Relaxed structures: amorphous Ta39Mg29Ti26Hf6 oxide

A learned potential made each cell by melting and quenching, and DFT then relaxed it at 0 K.

A cell of the glass, with its volume free (Hf2Mg10O67Ta14Ti9), relaxed in r2SCAN+rVV10:
102
Lattice="10.9042 0 0 0 10.9042 0 0 0 10.9042" pbc="T T T"
Ta 9.322 4.238 0.033
O 7.1 8.237 0.103
Ti 5.396 9.19 0.084
O 8.314 5.834 0.243
O 4.835 2.842 0.273
O 1.228 7.745 0.252
O 3.308 9.071 0.377
O 0.905 0.423 0.477
O 3.066 5.731 0.462
O 7.322 3.216 0.762
Mg 3.007 3.745 0.789
Ti 8.371 9.512 0.919
O 5.846 5.511 1.117
O 6.599 10.601 1.154
Mg 8.772 1.981 1.567
O 9.617 8.28 1.613
O 3.504 0.391 1.77
O 9.905 3.65 1.771
O 8.944 0.035 1.939
O 1.593 2.835 2.021
Ta 0.457 7.764 2.014
O 5.062 8.995 1.99
Ta 5.794 3.676 2.077
Mg 4.121 6.191 2.125
O 0.347 5.858 2.15
O 1.363 9.616 2.249
Ta 1.479 0.882 2.276
O 4.044 4.207 2.426
Ti 3.22 9.249 2.454
O 5.616 1.849 2.717
O 2.711 7.548 2.804
Ta 5.582 10.868 2.774
O 10.753 1.081 3.203
Ta 0.386 4.187 3.176
O 8.233 2.046 3.57
O 5.242 6.686 3.62
O 6.566 4.403 3.689
Ti 8.961 0.347 3.821
O 0.296 7.894 3.965
O 4.288 9.957 4.042
O 6.933 10.546 3.999
O 2.131 0.414 4.098
O 1.616 5.433 4.232
O 9.831 4.199 4.286
O 1.382 3.087 4.654
O 9.138 9.529 4.655
Mg 2.09 7.32 4.894
Hf 7.989 3.541 4.954
O 4.391 3.92 5.109
Ta 5.322 5.735 5.123
Mg 0.726 1.349 5.269
O 9.698 0.923 5.512
Ta 2.629 4.326 5.473
O 8.859 6.569 5.466
Ta 10.041 8.017 5.482
Mg 6.061 9.516 5.562
Ti 3.057 10.633 5.63
O 6.501 2.278 5.783
O 3.516 6.147 5.776
O 6.06 7.546 6.044
O 2.46 9.007 6.06
O 6.886 5.134 6.18
O 0.658 7.138 6.394
O 4.773 10.86 6.452
O 2.194 0.995 6.63
O 10.83 9.555 6.621
O 8.802 3.209 6.719
Ti 7.548 6.831 6.823
O 7.303 10.637 6.797
Ti 9.175 10.567 6.759
O 8.658 8.482 7.07
Ta 6.06 1.227 7.177
O 2.346 3.94 7.288
Ta 1.064 8.469 7.84
O 9.613 0.739 8.128
Mg 2.884 2.057 8.174
O 0.005 3.313 8.229
O 4.87 2.292 8.327
Ti 9.151 2.613 8.315
O 7.297 1.764 8.603
O 7.514 6.847 8.696
O 2.111 6.28 8.78
O 10.686 7.66 8.823
Ta 1.273 4.488 8.943
O 2.678 8.744 8.909
O 0.679 10.136 9.005
Mg 8.884 8.227 9.096
O 8.241 4.008 9.28
O 5.753 4.995 9.357
O 2.896 0.718 9.602
Hf 6.274 3.154 9.715
O 2.327 3.345 9.872
O 5.299 10.51 9.892
Mg 10.299 0.461 10.002
O 4.879 7.443 10.195
Ti 2.036 10.235 10.174
O 0.016 5.002 10.308
Ta 2.87 7.232 10.285
O 9.038 9.853 10.252
Ta 6.569 6.332 10.425
O 9.558 2.247 10.504
Mg 4.314 1.007 10.875

A cell of the glass, with its volume free (Hf2Mg10O67Ta14Ti9), relaxed in r2SCAN+rVV10:
102
Lattice="10.7387 0 0 0 10.7387 0 0 0 10.7387" pbc="T T T"
Hf 7.53 1.73 0.235
O 7.349 3.965 0.2
O 1.667 8.054 0.23
O 3.868 3.693 0.542
O 5.459 5.623 0.627
Ta 6.24 8.907 0.58
Mg 4.328 1.745 0.69
Ta 0.465 6.51 0.746
O 2.218 5.469 0.833
O 9.327 5.621 0.915
O 1.036 2.865 0.969
O 7.276 10.418 1.118
Mg 3.228 8.559 1.395
Ti 10.638 1.225 1.459
Mg 7.315 5.68 1.511
O 10.719 9.948 1.62
O 8.981 1.647 1.688
O 6.131 1.754 1.771
O 6.762 7.625 1.759
Ta 4.058 5.381 1.938
O 4.854 9.747 2.061
O 3.225 1.462 2.278
O 0.473 7.055 2.543
O 3.904 7.128 2.468
O 2.239 9.535 2.747
Ti 1.473 3.278 2.891
Ti 6.772 0.49 3.08
O 0.657 1.556 3.145
O 0.245 4.403 3.152
O 5.484 5.075 3.203
O 8.137 5.253 3.231
O 2.958 4.475 3.298
Ta 3.658 0.075 3.408
Mg 5.533 8.131 3.383
Ta 0.495 8.964 3.482
Mg 9.906 5.921 3.688
O 9.428 8.326 3.748
O 7.011 9.483 3.916
O 5.276 0.844 4.174
O 7.985 1.201 4.225
Ta 6.862 5.099 4.563
O 4.245 9.016 4.643
O 0.161 10.371 4.643
O 6.529 7.103 4.71
O 1.897 2.908 4.817
O 6.523 3.22 4.782
O 1.504 8.106 4.908
O 2.691 0.432 4.964
Ta 8.076 8.355 5.127
Ta 0.912 1.304 5.267
Ti 2.718 4.611 5.251
O 10.082 2.259 5.44
O 9.092 6.573 5.384
O 3.539 6.355 5.557
Mg 5.038 2.249 5.697
Ta 8.133 2.324 5.727
O 8.574 4.221 5.666
Ta 3.155 8.195 5.844
O 4.087 3.944 6.087
O 8.75 9.815 6.102
O 1.259 5.103 6.29
O 6.664 5.381 6.597
O 6.636 1.964 6.946
Ta 8.577 5.683 7.045
Mg 4.753 5.623 7.071
O 7.83 7.654 7.15
O 1.228 1.189 7.257
O 4.148 1.422 7.294
O 2.723 9.421 7.277
O 9.045 1.412 7.394
O 6.55 10.129 7.409
O 4.466 7.628 7.57
Ti 8.462 10.519 7.801
O 10.179 6.678 7.862
O 9.699 4.255 8.022
Ti 0.832 5.453 8.004
Mg 6.206 8.317 7.982
Ti 5.816 0.83 8.31
Ta 2.807 0.676 8.366
Mg 10.529 2.347 8.359
O 2.122 6.636 8.558
O 1.509 3.622 8.682
O 4.791 4.787 8.797
O 9.71 9.581 8.867
O 7.982 5.798 9.041
Mg 8.844 7.736 9.021
Hf 3.145 8.274 9.043
O 4.434 10.445 9.084
O 7.457 0.545 9.329
O 1.88 9.91 9.471
O 7.086 8.422 9.737
O 2.791 1.784 9.884
O 5.664 2.182 9.897
O 9.213 2.669 9.94
Ta 9.063 4.542 10.013
O 0.299 5.082 10.086
Ti 5.448 4.12 10.193
O 0.04 0.726 10.369
Ti 2.035 3.709 10.418
Ta 0.229 9.569 10.392
O 10.019 7.827 10.624
O 4.447 8.312 10.589

A cell of the glass, with its volume free (Hf2Mg10O67Ta14Ti9), relaxed in r2SCAN+rVV10:
102
Lattice="10.7619 0 0 0 10.7619 0 0 0 10.7619" pbc="T T T"
O 8.459 5.049 0.031
O 2.259 0.323 0.14
O 1.654 5.351 0.323
O 0.325 9.398 0.29
O 3.885 2.817 0.617
O 6.505 3.195 0.637
Mg 7.134 9.56 0.626
Ti 8.464 2.015 0.824
O 10.61 3.646 0.823
O 10.148 6.968 0.806
Ta 3.697 9.821 0.814
O 7.122 0.761 0.928
O 5.383 8.681 0.874
O 9.829 0.911 1.131
Ti 5.375 1.721 1.128
Hf 1.817 3.318 1.146
O 3.77 6.496 1.127
Ta 0.736 10.745 1.498
Ti 7.432 4.795 1.584
Ta 5.426 6.968 1.829
O 7.416 6.879 1.852
O 8.516 9.152 1.972
O 4.741 0.029 2.221
O 2.338 9.559 2.198
O 1.405 1.702 2.285
O 8.304 3.216 2.303
Ti 9.229 7.198 2.321
O 5.761 5.091 2.446
O 2.603 4.11 2.832
O 5.155 2.276 3.004
O 8.986 5.419 2.962
O 1.286 6.647 3.157
O 0.052 10.387 3.314
O 4.85 7.721 3.44
Mg 4.494 4.072 3.486
Mg 1.327 8.573 3.713
Ta 8.885 9.743 3.744
O 7.147 0.137 3.807
O 10.009 8.107 3.772
Ta 5.304 0.615 3.981
Ta 9.181 3.78 4.083
Mg 0.652 1.614 4.197
O 9.405 1.938 4.222
O 0.34 3.918 4.163
Ta 1.767 5.289 4.216
O 7.676 8.504 4.594
O 7.271 3.838 4.69
O 3.653 5.427 4.678
O 3.853 10.595 4.917
Ti 4.368 7.233 5.164
O 2.602 7.961 5.199
Mg 7.839 1.369 5.374
O 6.078 6.27 5.405
O 5.796 1.699 5.462
O 9.095 10.596 5.531
O 2.038 1.753 5.628
O 0.908 10.239 5.896
O 1.122 5.812 6.023
O 5.3 8.568 6.108
O 9.157 4.057 6.161
O 8.418 6.419 6.168
Ta 7.183 4.918 6.263
Ta 7.082 7.933 6.298
Ta 2.668 0.222 6.437
O 5.398 4.035 6.649
O 10.755 7.877 6.771
Ta 10.114 9.644 6.914
O 3.664 6.463 7.043
Ta 1.956 7.416 7.043
Mg 10.115 5.863 7.08
O 7.474 1.939 7.302
Ti 5.562 2.126 7.318
O 2.471 3.81 7.319
O 8.248 9.018 7.298
O 4.404 0.782 7.414
O 10.369 1.847 7.443
O 2.446 9.183 7.614
Ti 3.946 4.691 7.7
O 6.539 6.789 7.945
Ti 1.225 2.68 8.119
Ta 8.976 2.96 8.082
O 2.043 0.943 8.228
O 7.697 4.55 8.187
O 10.535 4.176 8.543
O 10.45 9.9 8.695
O 4.755 3.045 8.779
O 1.5 6.808 8.833
O 9.47 6.562 8.975
O 3.863 5.418 9.414
Mg 1.586 9.886 9.365
Ta 7.549 6.453 9.499
Mg 3.423 1.645 9.636
O 8.702 2.319 9.781
O 1.752 2.853 9.811
Mg 9.813 8.375 9.994
O 7.806 8.21 10.113
Ti 2.768 6.576 10.319
O 2.984 8.529 10.337
Mg 5.056 4.198 10.443
Hf 10.498 5.24 10.402
O 4.736 0.43 10.553
O 6.151 5.856 10.739

A cell of the glass, with its volume free (Hf3Mg10O64Ta12Ti9), relaxed in r2SCAN+rVV10:
98
Lattice="10.6557 0 0 0 10.6557 0 0 0 10.6557" pbc="T T T"
Ta 6.748 1.421 0.008
O 2.646 10.429 0.012
Mg 3.143 8.258 0.241
O 7.234 10.206 0.209
O 6.266 3.293 0.536
O 4.104 4.614 0.616
O 6.469 6.881 0.584
O 10.266 0.266 0.76
O 4.838 1.114 0.834
O 9.301 8.362 0.794
O 1.728 1.901 1.047
Hf 3.595 2.701 1.013
O 5.079 8.932 0.98
O 1.279 8.742 1.102
Ta 8.241 3.757 1.201
Ti 8.693 10.044 1.309
O 10.038 3.196 1.358
Ta 1.41 0.052 1.565
O 1.671 4.85 1.695
O 3.718 6.973 1.669
O 7.696 1.516 1.823
O 9.073 5.419 1.815
Ta 5.601 7.44 2.322
Mg 4.809 10.453 2.442
Ti 0.04 4.736 2.518
Ta 3.327 5.3 2.558
Mg 9.017 7.331 2.56
O 2.849 0.042 2.853
O 7.368 3.86 2.896
O 8.339 9.379 2.884
O 3.674 3.359 2.964
O 5.169 5.688 3.239
O 0.168 6.661 3.225
O 7.232 6.937 3.217
O 0.363 10.615 3.27
O 5.171 8.819 3.518
O 5.527 1.226 3.68
Ti 7.153 2.001 3.661
O 0.085 3.94 4.09
O 2.624 6.135 4.076
Mg 9.393 10.076 4.316
O 8.433 1.09 4.496
Hf 6.801 5.393 4.585
Ti 1.725 10.513 4.557
Mg 4.104 2.179 4.7
O 2.285 8.769 4.73
Ta 1.147 7.198 4.793
O 10.087 8.314 5.021
O 6.885 3.234 5.133
O 8.751 5.369 5.059
O 2.472 1.265 5.292
Mg 5.111 8.587 5.416
O 6.285 7.044 5.826
Ta 10.069 4.371 5.942
O 0.897 5.635 5.886
O 5.435 4.835 6.095
O 0.308 10.571 6.071
O 10.326 2.529 6.286
Mg 8.98 1.213 6.351
O 5.534 10.19 6.388
O 4.674 2.472 6.66
O 8.477 9.963 6.68
O 4.029 7.719 6.814
Ti 6.483 3.191 6.937
O 1.132 7.89 6.889
Ta 9.978 8.745 6.947
Ti 1.149 1.464 7.141
O 7.346 1.62 7.303
O 2.057 3.068 7.265
O 8.197 4.226 7.284
Ta 5.17 6.309 7.314
O 9.066 7.204 7.44
Ti 6.751 10.43 7.533
O 3.378 5.296 7.715
O 2.66 0.136 7.852
Ti 3.675 3.465 7.861
O 10.454 4.888 7.889
Mg 1.5 6.026 7.859
Mg 2.726 8.696 7.859
O 6.873 6.223 8.438
O 5.556 4.022 8.527
Ta 8.745 5.623 8.559
O 6.846 8.924 8.632
O 0.356 1.446 8.664
O 10.377 9.23 8.832
O 5.743 0.805 9.052
O 4.278 9.201 9.22
Ta 3.779 0.421 9.314
O 4.762 6.784 9.372
O 1.897 7.569 9.424
O 3.492 2.393 9.52
O 10.078 6.43 9.84
Ti 5.839 8.283 9.958
O 8.376 2.211 10.14
O 7.959 4.832 10.202
Hf 5.833 5.147 10.186
Ta 0.178 8.083 10.231
Mg 10.417 1.976 10.435

A cell of the glass, with its volume free (Hf2Mg10O67Ta14Ti9), relaxed in r2SCAN+rVV10:
102
Lattice="10.8521 0 0 0 10.8521 0 0 0 10.8521" pbc="T T T"
O 0.633 1.285 0.461
O 7.949 5.12 0.503
Ti 3.833 5.655 0.561
O 5.583 5.17 0.656
O 2.841 4.062 0.838
Mg 3.875 2.328 0.939
O 10.688 9.305 0.907
O 7.109 7.463 1.077
O 2.405 8.691 1.138
Ta 10.092 0.326 1.358
Ti 8.571 3.52 1.416
O 8.633 1.659 1.56
Ta 1.017 4.376 1.594
O 3.833 6.724 1.902
O 1.129 6.092 2.025
O 10.087 3.988 2.159
Ta 6.769 5.908 2.19
Mg 1.009 8.033 2.26
Mg 7.067 8.944 2.282
O 8.619 10.145 2.289
O 3.615 1.046 2.355
O 7.37 3.96 2.632
Mg 7.443 0.834 2.971
O 10.836 0.748 3.126
O 1.53 3.179 3.058
O 5.942 1.964 3.327
O 8.312 6.264 3.268
O 5.884 7.76 3.371
O 6.028 10.309 3.432
O 5.456 5.294 3.452
O 10.446 8.027 3.676
Hf 4.071 6.806 3.887
O 2.339 8.029 3.948
Ta 4.443 1.008 3.976
Mg 9.51 9.968 4.073
Mg 6.053 3.627 4.308
Ta 0.94 1.958 4.371
O 7.96 8.623 4.491
O 8.404 0.665 4.701
O 3.118 5.273 4.65
Ta 9.17 7.087 4.729
O 2.411 0.955 4.775
O 10.081 3.193 4.818
O 4.284 2.701 5.03
Ta 6.024 9.056 4.997
O 0.3 9.815 5.123
Ti 1.107 8.154 5.223
O 0.335 6.283 5.314
O 4.581 10.368 5.353
O 4.799 7.719 5.626
O 7.41 3.127 5.696
O 8.898 5.421 5.786
O 1.542 3.543 5.859
O 10.779 1.247 6.043
Ta 8.856 1.924 5.972
Ta 3.572 4.223 6.143
Ta 10.751 4.581 6.089
O 5.449 4.828 6.261
O 9.485 8.021 6.46
O 1.885 8.886 6.703
O 6.858 9.432 6.762
Ti 0.716 10.546 6.821
O 7.103 6.804 7.023
Mg 3.497 10.073 6.976
Hf 7.351 4.708 7.114
O 9.437 3.504 7.261
O 3.154 5.674 7.341
Mg 4.91 6.716 7.454
O 8.45 1.045 7.639
Ti 8.043 8.213 7.563
O 2.051 0.553 7.721
O 3.843 3.05 7.79
O 0.347 5.122 7.943
O 4.827 0.344 7.995
O 10.46 10.029 8.118
O 4.304 8.618 8.162
O 6.584 3.068 8.373
Mg 1.881 6.222 8.664
Ta 4.942 2.055 8.849
O 8.421 5.096 8.912
O 5.94 5.52 8.932
O 0.248 2.34 8.972
Ta 5.563 9.668 9.107
Ta 10.118 3.938 9.15
O 6.928 8.405 9.233
O 9.277 7.899 9.274
Ti 8.236 1.178 9.422
Ti 1.605 1.101 9.577
O 1.107 7.772 9.551
O 6.574 0.536 9.721
Ta 10.642 9.082 9.789
O 1.635 10.139 9.9
O 3.292 1.622 10.017
Ti 6.645 4.323 10.001
O 3.301 6.708 10.043
O 8.625 2.896 10.16
Mg 7.876 6.883 10.23
O 9.322 10.839 10.287
Ti 2.85 8.646 10.399
O 5.423 2.885 10.58
O 0.265 4.587 10.614
O 4.563 9.548 10.639

A cell of the glass, with its volume free (Hf2Mg10O67Ta14Ti9), relaxed in r2SCAN+rVV10:
102
Lattice="10.6805 0 0 0 10.6805 0 0 0 10.6805" pbc="T T T"
Mg 6.697 1.836 0.135
O 0.826 6.489 0.14
O 5.133 4.94 0.177
Mg 10.367 8.084 0.499
O 8.146 9.287 0.618
O 2.554 9.353 0.685
Ta 6.974 4.882 0.759
Ti 1.382 -0.001 1.011
O 3.441 6.36 1.08
O 1.973 4.057 1.19
Mg 4.096 3.585 1.289
Ti 10.668 3.66 1.307
O 8.801 4.367 1.265
Ti 1.66 5.981 1.617
Ta 3.865 8.257 1.649
O 5.897 8.494 1.648
O 6.178 3.251 1.682
O 7.659 1.189 1.77
O 9.213 7.202 1.751
O 0.195 9.442 1.94
O 10.41 2.26 2.224
O 6.98 6.118 2.171
Ta 7.659 8.201 2.261
O 0.16 5.179 2.527
O 4.121 10.122 2.488
O 1.849 0.801 2.634
O 2.046 7.696 2.565
O 3.833 2.736 3.091
Hf 8.967 5.574 3.081
Ta 7.064 2.115 3.163
O 4.408 7.74 3.517
O 7.951 9.668 3.459
Ta 3.519 0.653 3.716
O 7.959 3.846 3.741
Ta 0.934 9.026 3.687
O 5.639 1.047 3.865
Mg 0.356 1.661 3.947
O 8.068 7.209 3.971
O 2.023 5.068 4.2
Ta 3.393 3.962 4.531
O 0.183 7.602 4.483
O 2.461 9.809 4.498
O 10.436 10.482 4.515
O 8.309 1.551 4.607
O 2.054 2.282 4.874
O 4.676 5.368 4.92
Ti 8.624 10.314 4.963
O 9.386 5.368 5.159
Ti 4.457 7.282 5.197
O 10.41 2.936 5.462
O 6.061 2.979 5.549
Ti 8.681 3.511 5.539
O 3.976 0.695 5.642
Mg 0.935 6.13 5.598
Ti 8.055 6.773 5.761
O 6.323 7.298 5.783
O 2.71 7.252 5.887
O 8.827 8.682 5.978
Ta 5.698 1.229 6.062
O 6.97 10.505 6.08
O 3.442 3.651 6.415
Mg 5.378 4.527 6.608
O 7.375 5.015 6.58
Ta 1.478 2.932 6.665
O 4.564 8.716 6.701
O 1.133 4.651 7.108
Mg 6.54 8.836 7.07
O 8.343 2.695 7.199
O 0.206 6.957 7.285
Ti 2.851 8.528 7.315
O 1.098 9.406 7.25
Ti 10.048 8.466 7.479
O 8.126 7.197 7.714
O 5.292 1.435 7.91
O 0.07 2.055 7.882
O 9.648 10.451 7.913
O 2.433 1.937 8.054
O 5.448 5.663 8.31
Ta 7.575 5.577 8.496
Hf 1.055 0.323 8.569
O 9.348 4.838 8.579
O 2.789 7.273 8.602
O 3.055 10.159 8.575
Mg 1.112 5.958 8.747
O 7.145 9.5 8.814
Ta 9.211 2.898 8.868
Ta 4.069 0.979 9.332
O 9.775 8.377 9.335
O 2.721 4.921 9.402
Ta 8.752 10.109 9.587
O 7.39 3.747 9.7
Ta 4.105 6.146 9.688
O 8.365 1.37 9.766
Mg 2.126 3.141 9.988
O 0.042 3.193 10.149
O 7.295 6.388 10.206
O 2.132 1.092 10.329
O 4.095 2.594 10.291
O 0.012 10.551 10.301
O 5.418 0.28 10.419
O 4.59 7.935 10.367
Mg 6.143 9.111 10.452
